Relaxed point defects in YRh3O6 (P212121)

Each is one defect in a periodic cell, named by the atoms that it adds and removes. Nearby atoms may have rearranged, and its site needn't be the most stable one. Unless it was free, the lattice is the bulk crystal's, which may come from another functional.

Sr in place of one Y atom (O48Rh24SrY7, charge -1), loosely relaxed in r2SCAN:
80
Lattice="9.0428 0 0 0 9.1712 0 0 0 10.8074" pbc="T T T"
O 5.051 8.4 0.349
O 4.71 2.276 0.471
O 4.685 5.367 0.493
O 7.314 0.737 0.896
O 7.304 6.907 0.897
Y 2.397 2.077 0.97
O 7.276 3.828 1.008
Y 2.398 5.558 0.97
Rh 8.527 5.355 1.415
Rh 8.635 8.408 1.435
Rh 8.56 2.296 1.48
Rh 5.36 0.744 1.637
Rh 5.355 6.886 1.635
Rh 5.342 3.832 1.657
O 0.842 0.786 1.946
O 0.817 3.836 1.917
O 0.818 6.857 1.903
O 3.391 3.827 2.344
O 3.49 0.745 2.41
O 3.473 6.886 2.431
O 5.58 2.299 2.979
O 5.568 5.352 3.003
O 5.663 8.397 3.076
O 8.264 2.261 3.492
O 8.222 5.391 3.462
O 8.243 8.407 3.49
Rh 3.691 2.298 3.755
Rh 3.687 5.332 3.768
Rh 3.712 8.417 3.757
Rh 0.504 6.881 3.916
Rh 0.526 0.758 3.999
Rh 0.421 3.829 3.97
Y 6.644 0.981 4.438
Y 6.659 6.66 4.445
O 1.745 2.32 4.498
O 1.796 8.385 4.501
O 1.759 5.355 4.57
O 4.363 0.785 4.902
O 3.994 3.81 5.033
O 4.162 6.864 5.01
O 8.524 0.762 5.746
O 8.684 6.891 5.759
O 8.896 3.799 5.889
O 6.272 8.397 6.216
O 6.262 2.266 6.313
O 6.3 5.369 6.289
Y 2.124 3.604 6.377
Y 2.119 7.091 6.359
Rh 4.927 0.752 6.835
Rh 5.029 3.826 6.803
Rh 5.004 6.877 6.874
Rh 8.227 2.281 7.038
Rh 8.234 5.337 7.02
Rh 8.209 8.414 7.014
O 3.735 2.319 7.316
O 3.692 5.356 7.3
O 3.676 8.365 7.338
O 1.125 5.36 7.719
O 1.073 2.275 7.825
O 1.033 8.4 7.797
O 8.044 3.856 8.33
O 7.943 0.715 8.408
O 7.975 6.865 8.355
O 5.29 3.837 8.826
O 5.287 0.716 8.878
O 5.294 6.909 8.89
Rh 0.824 0.747 9.157
Rh 0.84 3.833 9.166
Rh 0.815 6.866 9.166
Rh 4.036 2.297 9.339
Rh 4.083 5.348 9.372
Rh 3.984 8.403 9.408
Y 6.922 8.205 9.816
O 2.736 0.781 9.917
Sr 6.921 2.491 9.86
O 2.751 6.858 9.932
O 2.768 3.819 9.986
O 0.15 8.388 10.307
O 0.465 2.302 10.441
O 0.512 5.347 10.448

Sr in place of one Y atom (O48Rh24SrY7, atomic moments summing to 1 μB), relaxed in r2SCAN:
80
Lattice="9.0428 0 0 0 9.1712 0 0 0 10.8074" pbc="T T T"
O 5.042 8.4 0.347
O 4.711 2.278 0.466
O 4.695 5.364 0.485
O 7.312 0.736 0.901
O 7.297 6.908 0.906
Y 2.396 2.073 0.97
O 7.271 3.827 1.046
Y 2.398 5.559 0.97
Rh 8.518 5.353 1.409
Rh 8.632 8.408 1.435
Rh 8.558 2.292 1.483
Rh 5.356 0.745 1.633
Rh 5.347 6.884 1.63
Rh 5.332 3.834 1.654
O 0.833 0.786 1.947
O 0.813 3.84 1.915
O 0.807 6.851 1.898
O 3.392 3.827 2.348
O 3.488 0.749 2.415
O 3.47 6.88 2.434
O 5.579 2.3 2.971
O 5.568 5.353 2.996
O 5.662 8.394 3.065
O 8.27 2.262 3.491
O 8.234 5.391 3.451
O 8.25 8.407 3.487
Rh 3.694 2.299 3.761
Rh 3.689 5.331 3.774
Rh 3.714 8.416 3.758
Rh 0.509 6.882 3.916
Rh 0.531 0.76 4.002
Rh 0.427 3.829 3.968
Y 6.647 0.98 4.433
Y 6.662 6.66 4.443
O 1.748 2.32 4.497
O 1.797 8.385 4.499
O 1.762 5.355 4.573
O 4.365 0.785 4.901
O 4.005 3.81 5.038
O 4.165 6.864 5.012
O 8.531 0.765 5.746
O 8.684 6.892 5.755
O 8.892 3.8 5.885
O 6.273 8.398 6.215
O 6.264 2.264 6.321
O 6.305 5.367 6.296
Y 2.122 3.603 6.379
Y 2.122 7.095 6.358
Rh 4.929 0.751 6.832
Rh 5.039 3.825 6.799
Rh 5.008 6.877 6.873
Rh 8.231 2.286 7.034
Rh 8.239 5.336 7.017
Rh 8.212 8.416 7.01
O 3.741 2.319 7.314
O 3.703 5.351 7.303
O 3.687 8.365 7.343
O 1.126 5.363 7.726
O 1.07 2.279 7.836
O 1.034 8.396 7.804
O 8.043 3.858 8.329
O 7.979 6.866 8.349
O 7.944 0.719 8.404
O 5.273 3.834 8.816
O 5.281 0.716 8.876
O 5.292 6.908 8.89
Rh 0.821 0.745 9.16
Rh 0.838 3.835 9.172
Rh 0.81 6.866 9.174
Rh 4.03 2.294 9.337
Rh 4.082 5.348 9.371
Rh 3.98 8.403 9.407
Y 6.92 8.207 9.812
O 2.736 0.78 9.908
Sr 6.921 2.497 9.862
O 2.752 6.855 9.92
O 2.767 3.821 9.986
O 0.151 8.389 10.31
O 0.461 2.3 10.445
O 0.494 5.35 10.451
